Relaxed structures: Immm V3B4(001) on Fm-3m Cu(111)

3 cells of V3B4(001) on 5 of Cu(111), with [110] along [1-21]; the film is strained by +3.5% and −0.9% in the plane and −0.2% along its normal. The learned potential PET-MAD placed the film on the substrate, for up to three pairs of terminations. DFT then relaxed up to 6 Å on each side of the interface, with the rest of the substrate held and the rest of the film rigid, and the same atoms of each slab alone.

The interface (24 B, 30 Cu and 18 V atoms), relaxed in r2SCAN+rVV10:
72
Lattice="0 4.3716 0 -6.3098 -2.1858 0 0 0 38.4" pbc="T T F"
Cu -5.047 -1.462 7.394
Cu -3.785 0.724 7.394
Cu -1.261 0.724 7.394
Cu -2.523 2.909 7.394
Cu 0.001 2.909 7.394
Cu -3.786 -0.734 9.421
Cu -5.048 1.452 9.421
Cu -2.524 1.452 9.421
Cu 0 1.452 9.421
Cu -1.262 3.638 9.421
Cu -6.305 -2.184 11.454
Cu -5.043 0.002 11.454
Cu -2.519 0.002 11.454
Cu -3.781 2.188 11.454
Cu -1.257 2.188 11.454
Cu -5.068 -1.482 13.536
Cu -6.291 0.705 13.535
Cu -3.805 0.742 13.49
Cu -1.245 0.742 13.491
Cu -2.524 2.949 13.462
Cu -2.52 1.524 15.425
Cu -3.816 -0.705 15.491
Cu -1.223 3.665 15.491
Cu -6.28 -0.758 15.679
Cu -5.065 1.429 15.684
Cu -2.518 0.099 17.336
Cu -3.725 2.28 17.521
Cu -1.307 2.274 17.518
Cu -4.912 0.076 18.001
Cu -0.127 0.076 18.003
V -2.521 0.081 19.707
V -4.617 2.257 19.775
V -0.424 2.275 19.774
B -4.627 0.078 20.367
B -0.415 0.082 20.367
B -2.521 2.266 20.413
B -3.569 -1.004 21.284
B -5.676 1.174 21.29
B -1.473 1.165 21.284
V -5.676 -1.011 22.172
V -3.57 1.173 22.176
V -1.471 3.361 22.176
B -3.572 -1.008 23.025
B -5.676 1.174 23.025
B -1.47 1.171 23.025
B -2.521 2.267 23.95
B -4.624 0.082 23.952
B -0.417 0.081 23.952
V -2.521 0.082 24.613
V -4.624 2.268 24.613
V -0.417 2.268 24.613
V -4.625 0.081 26.25
V -0.418 0.081 26.25
V -2.522 2.267 26.25
B -2.521 0.08 26.92
B -4.625 2.266 26.92
B -0.418 2.266 26.92
B -5.676 -1.012 27.844
B -3.573 1.173 27.844
B -1.47 3.359 27.844
V -3.573 -1.012 28.68
V -5.676 1.173 28.68
V -1.469 1.173 28.68
B -5.676 -1.013 29.573
B -3.573 1.173 29.573
B -1.47 3.359 29.573
B -2.521 0.077 30.529
B -4.625 2.263 30.529
B -0.418 2.263 30.529
V -4.625 0.08 31.048
V -0.418 0.08 31.048
V -2.522 2.265 31.048

The strained slab of Immm V3B4(001) alone (24 B and 18 V atoms), relaxed in r2SCAN+rVV10:
42
Lattice="0 4.3716 0 -6.3098 -2.1858 0 0 0 25.6" pbc="T T F"
V -2.52 0.092 7.152
V -4.623 2.277 7.152
V -0.416 2.277 7.152
B -4.623 0.092 7.726
B -0.417 0.092 7.726
B -2.52 2.278 7.726
B -3.572 -1.001 8.643
B -5.675 1.185 8.643
B -1.468 1.185 8.643
V -5.675 -1.001 9.544
V -3.571 1.185 9.544
V -1.468 3.37 9.544
B -3.572 -1.001 10.388
B -5.675 1.185 10.388
B -1.468 1.185 10.388
B -4.623 0.092 11.314
B -0.417 0.092 11.314
B -2.52 2.278 11.314
V -2.52 0.092 11.979
V -4.623 2.278 11.979
V -0.417 2.278 11.979
V -4.624 0.091 13.616
V -0.417 0.091 13.616
V -2.521 2.277 13.616
B -2.52 0.091 14.286
B -4.624 2.276 14.286
B -0.417 2.276 14.286
B -5.676 -1.002 15.21
B -3.572 1.184 15.21
B -1.469 3.369 15.21
V -3.572 -1.002 16.046
V -5.675 1.183 16.046
V -1.468 1.183 16.046
B -5.676 -1.003 16.939
B -3.572 1.183 16.939
B -1.469 3.369 16.939
B -2.52 0.087 17.895
B -4.624 2.273 17.895
B -0.417 2.273 17.895
V -4.624 0.09 18.414
V -0.417 0.09 18.414
V -2.521 2.276 18.414
